Relaxed point defects in Sc2CoFe3 (P63/mmc)

Each is one defect in a periodic cell, named by the atoms that it adds and removes. Nearby atoms may have rearranged, and its site needn't be the most stable one. Unless it was free, the lattice is the bulk crystal's, which may come from another functional.

One Sc vacancy (Co8Fe24Sc15, net moment 57.1 μB), relaxed in r2SCAN:
47
Lattice="-2.4984 4.3274 -8.067 -2.4984 4.3274 8.067 9.9936 0 0" pbc="T T T"
Fe 1.24 5.057 -6.063
Fe 3.759 5.055 -6.067
Fe -1.243 5.01 -6.037
Fe 6.243 5.008 -6.04
Sc 0.003 2.887 -4.553
Sc 4.996 2.882 -4.535
Co 2.504 4.33 -4.048
Co 7.492 4.329 -4.048
Sc -0.01 5.779 -3.519
Sc 5.008 5.776 -3.544
Fe 0.003 1.441 -2.056
Fe -1.249 3.609 -2.056
Fe 1.253 3.608 -2.065
Fe 4.996 1.442 -1.993
Fe 3.747 3.606 -2.02
Fe 6.246 3.606 -2.016
Fe -2.496 5.778 -2.041
Fe 2.498 5.77 -2.02
Sc 4.999 5.771 -0.517
Sc 2.337 1.538 -0.441
Sc 7.656 1.535 -0.437
Sc 0.002 5.583 -0.441
Co 2.533 4.347 0.009
Co 7.463 4.351 0
Co 5.001 8.615 0
Sc 4.996 2.876 0.486
Sc -2.487 7.219 0.475
Sc 2.49 7.216 0.486
Fe 2.537 2.904 2.038
Fe 7.458 2.903 2.027
Fe -1.279 5.074 2.03
Fe 1.285 5.073 2.038
Fe 3.761 5.057 2.028
Fe 6.233 5.057 2.021
Fe 0.003 7.2 2.004
Fe 4.998 7.197 2.021
Sc 0.004 2.887 3.361
Sc 4.993 2.886 3.532
Co 2.502 4.329 4.046
Co 7.495 4.324 4.02
Sc 0.002 5.756 4.548
Sc 4.997 5.77 4.567
Fe -1.241 3.604 6.026
Fe 1.244 3.603 6.05
Fe 3.747 3.605 6.074
Fe 6.246 3.607 6.051
Co 2.495 4.326 8.065

One Fe vacancy (Co8Fe23Sc16, net moment 53.3 μB), relaxed in r2SCAN:
47
Lattice="-2.4984 4.3274 -8.067 -2.4984 4.3274 8.067 9.9936 0 0" pbc="T T T"
Fe -1.253 5.038 -6.05
Fe 1.252 5.037 -6.05
Fe 3.742 5.061 -6.05
Fe 6.251 5.062 -6.05
Sc -0.002 2.902 -4.532
Sc 4.998 2.876 -4.535
Co -2.493 4.332 -4.041
Co 2.491 4.331 -4.036
Sc -0.002 5.77 -3.489
Sc 4.997 5.767 -3.526
Fe -0.001 1.444 -2.024
Fe 4.996 1.443 -2.018
Fe -1.247 3.603 -2.015
Fe 1.245 3.604 -2
Fe 3.747 3.598 -2.011
Fe 6.245 3.597 -2.026
Fe -2.499 5.772 -2.009
Fe 2.498 5.771 -2.015
Sc 2.496 1.443 -0.544
Sc 7.495 1.44 -0.507
Sc -0.004 5.768 -0.493
Sc 5 5.764 -0.497
Co 0.006 0.005 0.007
Co 4.99 0.004 0.002
Co 2.499 4.314 0.024
Co 7.493 4.327 0.001
Sc -0.02 2.884 0.487
Sc 5.014 2.882 0.484
Sc -2.5 7.229 0.498
Sc 2.499 7.203 0.501
Fe 7.494 2.875 2.017
Fe -1.249 5.041 2.017
Fe 1.27 5.039 2.017
Fe 3.728 5.04 2.017
Fe 6.243 5.039 2.017
Fe 0.003 7.199 2.017
Fe 4.993 7.197 2.017
Sc -0.02 2.884 3.547
Sc 5.014 2.882 3.549
Co 2.499 4.314 4.009
Co 7.493 4.327 4.032
Sc -0.004 5.768 4.527
Sc 5 5.764 4.531
Fe -1.247 3.603 6.049
Fe 1.245 3.604 6.033
Fe 3.747 3.598 6.044
Fe 6.245 3.597 6.059

One Co vacancy (Co7Fe24Sc16, net moment 53.4 μB), relaxed in r2SCAN:
47
Lattice="-2.4984 4.3274 -8.067 -2.4984 4.3274 8.067 9.9936 0 0" pbc="T T T"
Fe -1.251 5.048 -6.066
Fe 1.239 5.045 -6.051
Fe 3.76 5.046 -6.052
Fe 6.246 5.05 -6.066
Sc -0.004 2.885 -4.536
Sc 5.001 2.887 -4.539
Co -2.499 4.327 -4.064
Co 2.499 4.326 -4.034
Sc -0.002 5.769 -3.539
Sc 4.999 5.773 -3.531
Fe -0.001 1.443 -2.001
Fe 4.997 1.448 -2.016
Fe -1.25 3.596 -2.017
Fe 1.245 3.594 -2.015
Fe 3.752 3.603 -2.016
Fe 6.245 3.606 -2.019
Fe -2.508 5.774 -2.017
Fe 2.507 5.777 -2.016
Sc 2.528 1.46 -0.494
Sc 7.464 1.461 -0.495
Sc 4.998 5.734 -0.495
Sc -0.001 5.769 -0.51
Co 4.997 0 0
Co -2.498 4.327 0
Co 2.498 4.327 0
Sc -0.001 2.921 0.495
Sc 4.998 2.886 0.51
Sc -2.467 7.193 0.495
Sc 2.469 7.195 0.494
Fe 2.49 2.877 2.016
Fe 7.504 2.881 2.017
Fe -1.248 5.049 2.019
Fe 1.245 5.051 2.016
Fe 3.752 5.061 2.015
Fe 6.247 5.059 2.017
Fe 0 7.207 2.016
Fe 4.998 7.212 2.001
Sc -0.002 2.882 3.531
Sc 4.999 2.886 3.539
Co 2.498 4.329 4.034
Co -2.498 4.328 4.064
Sc -0.004 5.768 4.539
Sc 5.001 5.77 4.536
Fe -1.249 3.605 6.066
Fe 1.236 3.608 6.052
Fe 3.758 3.61 6.051
Fe 6.248 3.607 6.066
